Relaxed surfaces of ReIrGa5Si (C2/m)

Miller indices refer to the conventional cell with roughly a = 9.1 Å, b = 9.2 Å, c = 6.7 Å, beta = 88.0°. A slab's termination, or an adsorbate's site, needn't be the most stable one. Unless it was free, the lattice is the bulk crystal's, which may come from another functional.

A (021) slab (30 Ga, 6 Ir, 6 Re and 6 Si atoms), relaxed in RPBE with the first 16 atoms held:
48
Lattice="9.1289 0 0 4.2395 8.3141 0 0 0 25.5293" pbc="T T F"
Si 10.314 4.025 11.16
Ga 7.526 4.2 11.282
Ir 8.966 1.959 11.509
Ga 4.151 7.76 12.011
Re 11.84 5.524 12.205
Ga 2.12 1.439 12.255
Ga 6.684 1.439 12.255
Re 5.767 5.669 12.306
Ga 4.328 3.433 12.499
Ir 4.402 0.92 13.001
Ga 10.081 6.993 13.228
Si 7.294 7.168 13.35
Ga 8.893 2.358 14.041
Ga 6.522 4.238 14.205
Ga 11.086 4.238 14.205
Ga 4.151 6.117 14.369
Si 5.967 6.64 7.546
Ga 12.02 6.886 7.55
Ga 4.426 2.211 7.685
Ir 4.463 4.886 7.741
Ga 2.114 4.083 8.02
Ga 6.722 3.854 8.117
Ga 8.947 6.038 8.389
Re 7.511 8.206 8.385
Re 5.989 0.055 8.521
Ga 1.383 1.509 8.732
Ir 9.035 3.624 9.164
Si 7.723 1.528 9.303
Ga 4.308 5.128 10.14
Ga 6.517 6.945 10.259
Ga 11.091 6.921 10.276
Ga 4.482 0.527 10.516
Si 5.725 1.337 15.092
Ga 2.906 1.473 15.18
Ir 8.613 7.571 15.45
Ga 8.694 5.069 16.019
Re 7.319 2.802 16.08
Re 10.258 2.946 16.188
Ga 8.893 0.593 16.484
Ga 6.374 7.201 16.558
Ga 10.856 7.238 16.558
Ir 4.048 6.347 16.774
Ga 5.595 4.387 16.946
Si 2.626 4.559 16.942
Ga 4.321 0.604 17.819
Ga 1.964 1.456 18.188
Ga 6.629 1.465 18.214
Ga 8.823 2.74 18.606

A (021) slab (30 Ga, 6 Ir, 6 Re and 6 Si atoms), relaxed in RPBE with the first 25 atoms held:
48
Lattice="9.1289 0 0 4.2395 8.3141 0 0 0 25.5293" pbc="T T F"
Si 5.967 6.64 6.296
Ga 12.02 6.886 6.3
Ga 4.426 2.211 6.435
Ir 4.463 4.886 6.491
Ga 2.114 4.083 6.77
Ga 6.722 3.854 6.867
Ga 8.947 6.038 7.139
Re 7.511 8.206 7.135
Re 5.989 0.055 7.271
Ga 1.383 1.509 7.482
Ir 9.035 3.624 7.914
Si 7.723 1.528 8.053
Ga 4.308 5.128 8.89
Ga 6.517 6.945 9.009
Ga 11.091 6.921 9.026
Ga 4.482 0.527 9.266
Si 10.314 4.025 9.91
Ga 7.526 4.2 10.032
Ir 8.966 1.959 10.259
Ga 4.151 7.76 10.761
Ga 2.12 1.439 11.005
Ga 6.684 1.439 11.005
Re 11.84 5.524 10.955
Re 5.767 5.669 11.056
Ga 4.328 3.433 11.249
Ir 4.399 0.922 11.804
Ga 10.129 6.99 12.119
Si 7.295 7.138 12.184
Ga 8.873 2.427 12.736
Ga 6.561 4.25 12.939
Ga 11.055 4.255 12.947
Ga 4.179 6.055 13.091
Si 5.721 1.343 13.859
Ga 2.9 1.477 13.931
Ir 8.616 7.563 14.24
Re 7.329 2.801 14.82
Ga 8.696 5.071 14.804
Re 10.247 2.941 14.924
Ga 8.894 0.583 15.158
Ga 6.372 7.218 15.368
Ga 10.858 7.26 15.393
Ir 4.05 6.336 15.498
Ga 5.6 4.386 15.673
Si 2.622 4.556 15.66
Ga 4.317 0.652 16.579
Ga 1.953 1.465 16.936
Ga 6.635 1.466 16.962
Ga 8.819 2.739 17.34

A (021) slab with H added as an adsorbate (30 Ga, 1 H, 6 Ir, 6 Re and 6 Si atoms), relaxed in RPBE with the first 23 atoms held:
49
Lattice="9.1289 0 0 4.2395 8.3141 0 0 0 25.5293" pbc="T T F"
Ga 8.823 2.74 5.673
Ga 1.964 1.456 6.091
Ga 6.629 1.465 6.065
Ga 4.321 0.604 6.46
Ga 5.595 4.387 7.333
Si 2.626 4.559 7.337
Ir 4.048 6.347 7.506
Ga 6.374 7.201 7.722
Ga 10.856 7.238 7.721
Ga 8.893 0.593 7.795
Re 10.258 2.946 8.091
Re 7.319 2.802 8.199
Ga 8.694 5.069 8.26
Ir 8.613 7.571 8.829
Ga 2.906 1.473 9.099
Si 5.725 1.337 9.187
Ga 4.151 6.117 9.91
Ga 6.522 4.238 10.074
Ga 11.086 4.238 10.074
Ga 8.893 2.358 10.238
Si 7.294 7.168 10.929
Ga 10.081 6.993 11.051
Ir 4.402 0.92 11.278
Ga 4.308 3.457 11.682
Ga 6.69 1.462 12.013
Re 5.788 5.658 11.969
Re 11.822 5.5 12.08
Ga 2.127 1.379 12.198
Ga 4.171 7.727 12.399
Ir 8.945 1.946 12.741
Ga 7.52 4.195 13.136
Si 10.326 3.99 13.2
Ga 4.505 0.5 13.776
Ga 6.554 6.88 14.017
Ga 11.102 6.887 14.026
Ga 4.325 5.038 14.126
Si 7.744 1.468 14.922
Ir 9.05 3.527 15.179
Ga 1.419 1.435 15.658
Re 6.048 0.023 15.87
Ga 8.981 5.962 15.95
Re 7.553 8.117 15.879
Ga 6.738 3.761 16.24
Ga 2.152 3.962 16.329
Ir 4.492 4.809 16.524
Ga 4.404 2.145 16.58
Si 6.001 6.542 16.703
Ga 11.95 6.657 16.759
H 6.936 0.737 17.121

A (021) slab with H added as an adsorbate (30 Ga, 1 H, 6 Ir, 6 Re and 6 Si atoms), relaxed in RPBE with the first 25 atoms held:
49
Lattice="9.1289 0 0 4.2395 8.3141 0 0 0 25.5293" pbc="T T F"
Si 5.967 6.64 6.296
Ga 12.02 6.886 6.3
Ga 4.426 2.211 6.435
Ir 4.463 4.886 6.491
Ga 2.114 4.083 6.77
Ga 6.722 3.854 6.867
Ga 8.947 6.038 7.139
Re 7.511 8.206 7.135
Re 5.989 0.055 7.271
Ga 1.383 1.509 7.482
Ir 9.035 3.624 7.914
Si 7.723 1.528 8.053
Ga 4.308 5.128 8.89
Ga 6.517 6.945 9.009
Ga 11.091 6.921 9.026
Ga 4.482 0.527 9.266
Si 10.314 4.025 9.91
Ga 7.526 4.2 10.032
Ir 8.966 1.959 10.259
Ga 4.151 7.76 10.761
Ga 2.12 1.439 11.005
Ga 6.684 1.439 11.005
Re 11.84 5.524 10.955
Re 5.767 5.669 11.056
Ga 4.328 3.433 11.249
Ir 4.398 0.92 11.778
Ga 10.146 6.967 12.124
Si 7.289 7.119 12.178
Ga 8.875 2.408 12.802
Ga 6.535 4.23 12.938
Ga 11.1 4.231 12.959
Ga 4.186 6.097 13.109
Si 5.735 1.31 13.8
Ga 2.89 1.422 13.863
Ir 8.623 7.559 14.152
Ga 8.722 5.076 14.708
Re 7.252 2.813 14.875
Re 10.339 2.953 14.987
Ga 8.924 0.646 15.353
Ga 10.831 7.316 15.442
Ir 4.056 6.418 15.513
Ga 6.427 7.309 15.503
Ga 5.624 4.517 15.714
Si 2.628 4.647 15.737
Ga 5.746 1.525 16.551
Ga 2.722 1.6 16.624
Ga 8.703 3.063 16.997
Ga 8.523 7.782 17.473
H 8.687 3.172 18.559

A (021) slab (30 Ga, 6 Ir, 6 Re and 6 Si atoms), relaxed in RPBE with the first 25 atoms held:
48
Lattice="9.1289 0 0 4.2395 8.3141 0 0 0 25.5293" pbc="T T F"
Si 5.967 6.64 6.296
Ga 12.02 6.886 6.3
Ga 4.426 2.211 6.435
Ir 4.463 4.886 6.491
Ga 2.114 4.083 6.77
Ga 6.722 3.854 6.867
Ga 8.947 6.038 7.139
Re 7.511 8.206 7.135
Re 5.989 0.055 7.271
Ga 1.383 1.509 7.482
Ir 9.035 3.624 7.914
Si 7.723 1.528 8.053
Ga 4.308 5.128 8.89
Ga 6.517 6.945 9.009
Ga 11.091 6.921 9.026
Ga 4.482 0.527 9.266
Si 10.314 4.025 9.91
Ga 7.526 4.2 10.032
Ir 8.966 1.959 10.259
Ga 4.151 7.76 10.761
Ga 2.12 1.439 11.005
Ga 6.684 1.439 11.005
Re 11.84 5.524 10.955
Re 5.767 5.669 11.056
Ga 4.328 3.433 11.249
Ir 4.397 0.92 11.771
Ga 10.15 6.956 12.147
Si 7.297 7.11 12.181
Ga 8.873 2.408 12.8
Ga 6.535 4.24 12.951
Ga 11.098 4.232 12.966
Ga 4.187 6.096 13.116
Si 5.726 1.309 13.808
Ga 2.886 1.417 13.867
Ir 8.626 7.559 14.145
Re 7.242 2.802 14.848
Ga 8.718 5.061 14.793
Re 10.344 2.949 14.964
Ga 8.916 0.673 15.339
Ga 10.828 7.323 15.446
Ir 4.059 6.425 15.518
Ga 6.435 7.306 15.503
Ga 5.636 4.515 15.702
Si 2.611 4.653 15.709
Ga 5.818 1.54 16.606
Ga 2.68 1.597 16.649
Ga 8.731 2.944 17.331
Ga 8.532 7.781 17.467

A (021) slab with S added as an adsorbate (30 Ga, 6 Ir, 6 Re, 1 S and 6 Si atoms), relaxed in RPBE with the first 23 atoms held:
49
Lattice="9.1289 0 0 4.2395 8.3141 0 0 0 25.5293" pbc="T T F"
Ga 8.823 2.74 5.673
Ga 1.964 1.456 6.091
Ga 6.629 1.465 6.065
Ga 4.321 0.604 6.46
Ga 5.595 4.387 7.333
Si 2.626 4.559 7.337
Ir 4.048 6.347 7.506
Ga 6.374 7.201 7.722
Ga 10.856 7.238 7.721
Ga 8.893 0.593 7.795
Re 10.258 2.946 8.091
Re 7.319 2.802 8.199
Ga 8.694 5.069 8.26
Ir 8.613 7.571 8.829
Ga 2.906 1.473 9.099
Si 5.725 1.337 9.187
Ga 4.151 6.117 9.91
Ga 6.522 4.238 10.074
Ga 11.086 4.238 10.074
Ga 8.893 2.358 10.238
Si 7.294 7.168 10.929
Ga 10.081 6.993 11.051
Ir 4.402 0.92 11.278
Ga 4.313 3.454 11.678
Re 5.784 5.68 11.971
Ga 6.661 1.439 12.109
Re 11.831 5.494 12.058
Ga 2.143 1.353 12.237
Ga 4.143 7.747 12.362
Ir 8.952 1.966 12.72
Ga 7.508 4.223 13.11
Si 10.331 3.982 13.151
Ga 4.524 0.513 13.871
Ga 11.076 6.866 13.996
Ga 6.495 6.989 14.028
Ga 4.321 5.063 14.117
Si 7.78 1.465 14.897
Ir 9.029 3.583 15.142
Ga 1.367 1.529 15.71
Re 6.138 0.022 15.812
Ga 8.858 6.038 15.77
Re 7.423 8.186 16.001
Ga 6.683 3.746 16.172
Ga 11.169 4.241 16.273
Ir 4.464 4.825 16.525
Ga 4.061 2.34 16.786
Si 5.939 6.578 16.799
Ga 12.16 6.9 16.763
S 4.855 0.398 17.799

A (021) slab with S added as an adsorbate (30 Ga, 6 Ir, 6 Re, 1 S and 6 Si atoms), relaxed in RPBE with the first 25 atoms held:
49
Lattice="9.1289 0 0 4.2395 8.3141 0 0 0 25.5293" pbc="T T F"
Si 5.967 6.64 6.296
Ga 12.02 6.886 6.3
Ga 4.426 2.211 6.435
Ir 4.463 4.886 6.491
Ga 2.114 4.083 6.77
Ga 6.722 3.854 6.867
Ga 8.947 6.038 7.139
Re 7.511 8.206 7.135
Re 5.989 0.055 7.271
Ga 1.383 1.509 7.482
Ir 9.035 3.624 7.914
Si 7.723 1.528 8.053
Ga 4.308 5.128 8.89
Ga 6.517 6.945 9.009
Ga 11.091 6.921 9.026
Ga 4.482 0.527 9.266
Si 10.314 4.025 9.91
Ga 7.526 4.2 10.032
Ir 8.966 1.959 10.259
Ga 4.151 7.76 10.761
Ga 2.12 1.439 11.005
Ga 6.684 1.439 11.005
Re 11.84 5.524 10.955
Re 5.767 5.669 11.056
Ga 4.328 3.433 11.249
Ir 4.4 0.928 11.797
Ga 10.12 6.989 12.083
Si 7.292 7.143 12.164
Ga 8.9 2.417 12.778
Ga 6.556 4.224 12.918
Ga 11.083 4.251 12.951
Ga 4.187 6.075 13.088
Si 5.727 1.334 13.833
Ga 2.917 1.479 13.89
Ir 8.627 7.549 14.224
Ga 8.672 5.061 14.697
Re 7.289 2.803 14.857
Re 10.328 2.974 14.994
Ga 8.863 0.636 15.237
Ga 6.373 7.226 15.297
Ga 10.88 7.25 15.313
Ir 4.065 6.398 15.496
Ga 5.598 4.425 15.702
Si 2.696 4.592 15.72
Ga 4.523 0.44 16.587
Ga 2.214 1.438 16.76
Ga 8.845 3.098 17.028
Ga 6.604 1.66 17.126
S 7.856 2.416 18.918

A (021) slab with S added as an adsorbate (30 Ga, 6 Ir, 6 Re, 1 S and 6 Si atoms), relaxed in RPBE with the first 23 atoms held:
49
Lattice="9.1289 0 0 4.2395 8.3141 0 0 0 25.5293" pbc="T T F"
Ga 8.823 2.74 5.673
Ga 1.964 1.456 6.091
Ga 6.629 1.465 6.065
Ga 4.321 0.604 6.46
Ga 5.595 4.387 7.333
Si 2.626 4.559 7.337
Ir 4.048 6.347 7.506
Ga 6.374 7.201 7.722
Ga 10.856 7.238 7.721
Ga 8.893 0.593 7.795
Re 10.258 2.946 8.091
Re 7.319 2.802 8.199
Ga 8.694 5.069 8.26
Ir 8.613 7.571 8.829
Ga 2.906 1.473 9.099
Si 5.725 1.337 9.187
Ga 4.151 6.117 9.91
Ga 6.522 4.238 10.074
Ga 11.086 4.238 10.074
Ga 8.893 2.358 10.238
Si 7.294 7.168 10.929
Ga 10.081 6.993 11.051
Ir 4.402 0.92 11.278
Ga 4.308 3.454 11.671
Re 5.786 5.674 11.966
Ga 6.658 1.421 12.135
Re 11.824 5.502 12.063
Ga 2.157 1.351 12.274
Ga 4.146 7.741 12.369
Ir 8.958 1.959 12.719
Ga 7.514 4.209 13.098
Si 10.332 3.98 13.155
Ga 4.508 0.498 13.85
Ga 11.06 6.876 14.003
Ga 6.504 6.951 14.023
Ga 4.319 5.029 14.098
Si 7.791 1.466 14.904
Ir 9.026 3.57 15.137
Ga 1.354 1.499 15.677
Re 6.112 0.037 15.811
Ga 8.872 5.98 15.8
Re 7.425 8.158 15.977
Ga 6.666 3.661 16.178
Ga 11.205 4.099 16.304
Ga 4.3 2.198 16.509
Ir 4.455 4.806 16.5
Si 5.903 6.556 16.745
Ga 12.132 6.836 16.702
S 9.069 7.594 17.703

A (021) slab (30 Ga, 6 Ir, 6 Re and 6 Si atoms), relaxed in RPBE with the first 23 atoms held:
48
Lattice="9.1289 0 0 4.2395 8.3141 0 0 0 25.5293" pbc="T T F"
Ga 8.823 2.74 5.673
Ga 1.964 1.456 6.091
Ga 6.629 1.465 6.065
Ga 4.321 0.604 6.46
Ga 5.595 4.387 7.333
Si 2.626 4.559 7.337
Ir 4.048 6.347 7.506
Ga 6.374 7.201 7.722
Ga 10.856 7.238 7.721
Ga 8.893 0.593 7.795
Re 10.258 2.946 8.091
Re 7.319 2.802 8.199
Ga 8.694 5.069 8.26
Ir 8.613 7.571 8.829
Ga 2.906 1.473 9.099
Si 5.725 1.337 9.187
Ga 4.151 6.117 9.91
Ga 6.522 4.238 10.074
Ga 11.086 4.238 10.074
Ga 8.893 2.358 10.238
Si 7.294 7.168 10.929
Ga 10.081 6.993 11.051
Ir 4.402 0.92 11.278
Ga 4.312 3.458 11.678
Re 5.788 5.673 11.968
Ga 6.675 1.443 12.103
Re 11.825 5.494 12.065
Ga 2.132 1.374 12.222
Ga 4.152 7.741 12.396
Ir 8.952 1.961 12.734
Ga 7.52 4.213 13.128
Si 10.322 3.994 13.182
Ga 4.497 0.505 13.777
Ga 6.529 6.909 14.037
Ga 11.067 6.868 14.008
Ga 4.313 5.061 14.124
Si 7.734 1.495 14.992
Ir 9.04 3.575 15.163
Ga 1.393 1.49 15.672
Re 6.012 0.022 15.763
Ga 8.955 6.01 15.928
Re 7.506 8.172 15.907
Ga 6.722 3.789 16.214
Ga 2.125 4.064 16.294
Ir 4.473 4.85 16.531
Ga 4.434 2.17 16.574
Si 5.985 6.587 16.731
Ga 12.034 6.844 16.719

A (201) slab with H added as an adsorbate (30 Ga, 1 H, 6 Ir, 6 Re and 6 Si atoms), relaxed in RPBE with the first 26 atoms held:
49
Lattice="9.3326 0 0 -4.4906 8.1812 0 0 0 26.1501" pbc="T T F"
Ga 1.457 1.604 6.049
Ga 1.803 4.213 6.268
Ga 4.606 1.055 7.034
Ga 6.111 3.747 7.026
Re 7.107 1.336 7.305
Si 4.634 8.079 7.523
Ga 1.888 7.139 7.596
Ga -0.535 3.121 7.675
Ir 2.415 0.296 7.997
Si -1.139 6.209 8.024
Ir 5.771 6.015 8.071
Re 0.9 5.018 8.559
Ga 3.561 5.181 8.846
Ga 2.066 2.588 8.97
Ga 6.753 1.526 9.673
Ga 3.981 0.326 9.875
Ga 6.492 4.553 9.867
Ga -3.413 7.635 10.087
Ga -0.141 3.903 10.687
Ga 1.385 6.483 10.673
Re 2.527 4.085 11.077
Si 4.534 2.886 11.481
Ir 5.491 0.605 11.825
Ir 6.979 3.12 11.825
Ga 4.023 5.974 11.774
Ga 1.572 1.901 11.876
Si 7.946 0.867 12.181
Re -3.859 7.862 12.57
Ga -2.73 5.444 12.997
Ga -1.202 8.023 12.997
Ga 2.124 4.36 13.552
Ga -0.852 3.443 13.762
Ga 1.466 7.316 13.766
Ga 5.661 2.226 14.013
Ga 4.388 6.735 14.668
Ga 1.111 1.148 14.768
Re -2.255 6.917 15.11
Ir 0.775 3.476 15.559
Si -0.239 5.684 15.644
Ir 2.216 5.929 15.654
Ga 3.62 0.618 16.109
Si 3.144 3.511 16.148
Ga 6.13 4.786 16.147
Re 5.347 2.401 16.484
Ga 6.37 0.075 16.561
Ga -1.368 2.634 16.603
Ga -3.669 7.667 17.231
Ga 3.84 5.846 17.634
H 5.468 2.332 18.185

A (201) slab with H added as an adsorbate (30 Ga, 1 H, 6 Ir, 6 Re and 6 Si atoms), relaxed in RPBE with the first 26 atoms held:
49
Lattice="9.3326 0 0 -4.4906 8.1812 0 0 0 26.1501" pbc="T T F"
Ga 1.457 1.604 6.049
Ga 1.803 4.213 6.268
Ga 4.606 1.055 7.034
Ga 6.111 3.747 7.026
Re 7.107 1.336 7.305
Si 4.634 8.079 7.523
Ga 1.888 7.139 7.596
Ga -0.535 3.121 7.675
Ir 2.415 0.296 7.997
Si -1.139 6.209 8.024
Ir 5.771 6.015 8.071
Re 0.9 5.018 8.559
Ga 3.561 5.181 8.846
Ga 2.066 2.588 8.97
Ga 6.753 1.526 9.673
Ga 3.981 0.326 9.875
Ga 6.492 4.553 9.867
Ga -3.413 7.635 10.087
Ga -0.141 3.903 10.687
Ga 1.385 6.483 10.673
Re 2.527 4.085 11.077
Si 4.534 2.886 11.481
Ir 5.491 0.605 11.825
Ir 6.979 3.12 11.825
Ga 4.023 5.974 11.774
Ga 1.572 1.901 11.876
Si 7.939 0.852 12.177
Re -3.86 7.861 12.577
Ga -2.73 5.429 12.992
Ga -1.209 8.015 12.972
Ga 2.074 4.412 13.562
Ga -0.716 3.42 13.66
Ga 1.432 7.357 13.808
Ga 5.727 2.192 13.974
Ga 4.361 6.77 14.675
Ga 1.089 1.124 14.784
Re -2.259 6.899 15.099
Ir 0.724 3.435 15.67
Si -0.245 5.685 15.656
Ir 2.202 5.947 15.665
Ga 3.603 0.612 16.042
Ga 6.081 4.769 16.046
Si 3.157 3.558 16.07
Re 5.311 2.4 16.336
Ga 7.832 2.65 16.478
Ga 6.292 0.063 16.653
H 0.952 3.079 17.246
Ga -3.512 7.42 17.321
Ga 3.836 5.763 17.596

A (201) slab with H added as an adsorbate (30 Ga, 1 H, 6 Ir, 6 Re and 6 Si atoms), relaxed in RPBE with the first 26 atoms held:
49
Lattice="9.3326 0 0 -4.4906 8.1812 0 0 0 26.1501" pbc="T T F"
Ga 1.457 1.604 6.049
Ga 1.803 4.213 6.268
Ga 4.606 1.055 7.034
Ga 6.111 3.747 7.026
Re 7.107 1.336 7.305
Si 4.634 8.079 7.523
Ga 1.888 7.139 7.596
Ga -0.535 3.121 7.675
Ir 2.415 0.296 7.997
Si -1.139 6.209 8.024
Ir 5.771 6.015 8.071
Re 0.9 5.018 8.559
Ga 3.561 5.181 8.846
Ga 2.066 2.588 8.97
Ga 6.753 1.526 9.673
Ga 3.981 0.326 9.875
Ga 6.492 4.553 9.867
Ga -3.413 7.635 10.087
Ga -0.141 3.903 10.687
Ga 1.385 6.483 10.673
Re 2.527 4.085 11.077
Si 4.534 2.886 11.481
Ir 5.491 0.605 11.825
Ir 6.979 3.12 11.825
Ga 4.023 5.974 11.774
Ga 1.572 1.901 11.876
Si 7.96 0.852 12.181
Re -3.841 7.853 12.564
Ga -2.724 5.427 12.921
Ga -1.198 8.009 12.942
Ga 2.106 4.39 13.559
Ga -0.791 3.289 13.735
Ga 1.586 7.287 13.703
Ga 5.756 2.127 13.996
Ga 4.426 6.735 14.795
Ga 1.112 1.061 14.871
Re -2.259 6.856 15.067
Ir 0.777 3.428 15.583
Si -0.236 5.646 15.551
Ir 2.196 5.959 15.661
Ga 6.051 4.716 15.905
Ga 3.66 0.523 15.98
Si 3.132 3.399 16.056
Re 5.369 2.354 16.433
Ga 6.361 0.028 16.605
Ga -1.376 2.701 16.644
H -2.607 6.999 16.723
Ga 2.644 5.112 17.969
Ga 4.446 3.193 18.659

A (201) slab with S added as an adsorbate (30 Ga, 6 Ir, 6 Re, 1 S and 6 Si atoms), relaxed in RPBE with the first 26 atoms held:
49
Lattice="9.3326 0 0 -4.4906 8.1812 0 0 0 26.1501" pbc="T T F"
Ga 1.457 1.604 6.049
Ga 1.803 4.213 6.268
Ga 4.606 1.055 7.034
Ga 6.111 3.747 7.026
Re 7.107 1.336 7.305
Si 4.634 8.079 7.523
Ga 1.888 7.139 7.596
Ga -0.535 3.121 7.675
Ir 2.415 0.296 7.997
Si -1.139 6.209 8.024
Ir 5.771 6.015 8.071
Re 0.9 5.018 8.559
Ga 3.561 5.181 8.846
Ga 2.066 2.588 8.97
Ga 6.753 1.526 9.673
Ga 3.981 0.326 9.875
Ga 6.492 4.553 9.867
Ga -3.413 7.635 10.087
Ga -0.141 3.903 10.687
Ga 1.385 6.483 10.673
Re 2.527 4.085 11.077
Si 4.534 2.886 11.481
Ir 5.491 0.605 11.825
Ir 6.979 3.12 11.825
Ga 4.023 5.974 11.774
Ga 1.572 1.901 11.876
Si 7.956 0.872 12.171
Re -3.852 7.861 12.56
Ga -2.71 5.465 12.886
Ga -1.197 8.014 12.947
Ga 2.072 4.366 13.579
Ga -0.836 3.344 13.767
Ga 1.546 7.304 13.763
Ga 5.718 2.081 14.017
Ga 4.384 6.767 14.675
Ga 1.084 1.137 14.786
Re -2.249 6.9 15.078
Ir 0.737 3.463 15.594
Si -0.207 5.686 15.648
Ga 6.136 4.602 15.659
Ir 2.247 5.962 15.701
Ga 3.623 0.624 15.987
Si 3.036 3.478 16.324
Re 5.345 2.393 16.418
Ga 6.293 0.071 16.658
Ga -1.381 2.724 16.751
Ga -3.377 6.922 17.291
Ga 3.68 5.752 17.769
S 3.969 3.423 18.376

A (201) slab with S added as an adsorbate (30 Ga, 6 Ir, 6 Re, 1 S and 6 Si atoms), relaxed in RPBE with the first 26 atoms held:
49
Lattice="9.3326 0 0 -4.4906 8.1812 0 0 0 26.1501" pbc="T T F"
Ga 1.457 1.604 6.049
Ga 1.803 4.213 6.268
Ga 4.606 1.055 7.034
Ga 6.111 3.747 7.026
Re 7.107 1.336 7.305
Si 4.634 8.079 7.523
Ga 1.888 7.139 7.596
Ga -0.535 3.121 7.675
Ir 2.415 0.296 7.997
Si -1.139 6.209 8.024
Ir 5.771 6.015 8.071
Re 0.9 5.018 8.559
Ga 3.561 5.181 8.846
Ga 2.066 2.588 8.97
Ga 6.753 1.526 9.673
Ga 3.981 0.326 9.875
Ga 6.492 4.553 9.867
Ga -3.413 7.635 10.087
Ga -0.141 3.903 10.687
Ga 1.385 6.483 10.673
Re 2.527 4.085 11.077
Si 4.534 2.886 11.481
Ir 5.491 0.605 11.825
Ir 6.979 3.12 11.825
Ga 4.023 5.974 11.774
Ga 1.572 1.901 11.876
Si 7.95 0.847 12.165
Re -3.848 7.856 12.567
Ga -2.708 5.451 12.967
Ga -1.197 8.012 12.982
Ga 2.112 4.418 13.519
Ga -0.871 3.283 13.782
Ga 1.505 7.44 13.882
Ga 5.657 2.192 13.986
Ga 4.383 6.738 14.667
Ga 1.156 1.128 14.826
Re -2.25 6.929 15.121
Ir 0.768 3.486 15.522
Si -0.205 5.702 15.58
Ir 2.228 5.878 15.623
Ga 6.388 4.638 15.929
Ga 3.711 0.54 16.141
Si 3.087 3.356 16.068
Re 5.342 2.426 16.358
Ga -1.288 2.496 16.686
Ga 6.493 0.017 16.777
Ga -3.686 7.289 17.225
Ga 4.081 5.212 17.423
S 8.563 0.61 18.103

A (201) slab with S added as an adsorbate (30 Ga, 6 Ir, 6 Re, 1 S and 6 Si atoms), relaxed in RPBE with the first 26 atoms held:
49
Lattice="9.3326 0 0 -4.4906 8.1812 0 0 0 26.1501" pbc="T T F"
Ga 1.457 1.604 6.049
Ga 1.803 4.213 6.268
Ga 4.606 1.055 7.034
Ga 6.111 3.747 7.026
Re 7.107 1.336 7.305
Si 4.634 8.079 7.523
Ga 1.888 7.139 7.596
Ga -0.535 3.121 7.675
Ir 2.415 0.296 7.997
Si -1.139 6.209 8.024
Ir 5.771 6.015 8.071
Re 0.9 5.018 8.559
Ga 3.561 5.181 8.846
Ga 2.066 2.588 8.97
Ga 6.753 1.526 9.673
Ga 3.981 0.326 9.875
Ga 6.492 4.553 9.867
Ga -3.413 7.635 10.087
Ga -0.141 3.903 10.687
Ga 1.385 6.483 10.673
Re 2.527 4.085 11.077
Si 4.534 2.886 11.481
Ir 5.491 0.605 11.825
Ir 6.979 3.12 11.825
Ga 4.023 5.974 11.774
Ga 1.572 1.901 11.876
Si 7.956 0.874 12.172
Re -3.854 7.859 12.58
Ga -2.724 5.452 12.92
Ga -1.206 8.011 12.954
Ga 2.13 4.341 13.597
Ga 1.531 7.305 13.739
Ga -0.845 3.36 13.78
Ga 5.716 2.128 13.98
Ga 4.374 6.766 14.692
Ga 1.083 1.144 14.784
Re -2.254 6.899 15.112
Ir 0.765 3.469 15.588
Si -0.224 5.666 15.636
Ir 2.202 5.992 15.678
Ga 6.064 4.658 15.76
Ga 3.636 0.629 15.978
Re 5.342 2.394 16.34
Si 3.108 3.444 16.286
Ga 6.288 0.087 16.628
Ga -1.387 2.744 16.707
Ga -3.127 7.099 17.351
Ga 3.505 5.67 17.721
S 4.951 6.809 19.139

A (201) slab (30 Ga, 6 Ir, 6 Re and 6 Si atoms), relaxed in RPBE with the first 26 atoms held:
48
Lattice="9.3326 0 0 -4.4906 8.1812 0 0 0 26.1501" pbc="T T F"
Ga 1.457 1.604 6.049
Ga 1.803 4.213 6.268
Ga 4.606 1.055 7.034
Ga 6.111 3.747 7.026
Re 7.107 1.336 7.305
Si 4.634 8.079 7.523
Ga 1.888 7.139 7.596
Ga -0.535 3.121 7.675
Ir 2.415 0.296 7.997
Si -1.139 6.209 8.024
Ir 5.771 6.015 8.071
Re 0.9 5.018 8.559
Ga 3.561 5.181 8.846
Ga 2.066 2.588 8.97
Ga 6.753 1.526 9.673
Ga 3.981 0.326 9.875
Ga 6.492 4.553 9.867
Ga -3.413 7.635 10.087
Ga -0.141 3.903 10.687
Ga 1.385 6.483 10.673
Re 2.527 4.085 11.077
Si 4.534 2.886 11.481
Ir 5.491 0.605 11.825
Ir 6.979 3.12 11.825
Ga 4.023 5.974 11.774
Ga 1.572 1.901 11.876
Si 7.951 0.862 12.17
Re -3.855 7.863 12.573
Ga -2.731 5.435 12.964
Ga -1.204 8.015 12.976
Ga 2.114 4.367 13.563
Ga -0.859 3.379 13.781
Ga 1.479 7.333 13.781
Ga 5.692 2.158 13.977
Ga 4.387 6.736 14.678
Ga 1.101 1.117 14.8
Re -2.255 6.886 15.09
Ir 0.767 3.454 15.579
Si -0.228 5.671 15.627
Ir 2.211 5.943 15.656
Ga 6.104 4.715 15.973
Ga 3.62 0.592 16.056
Si 3.126 3.454 16.126
Re 5.355 2.375 16.346
Ga 6.309 0.047 16.62
Ga -1.385 2.666 16.626
Ga -3.398 7.289 17.379
Ga 3.814 5.729 17.608
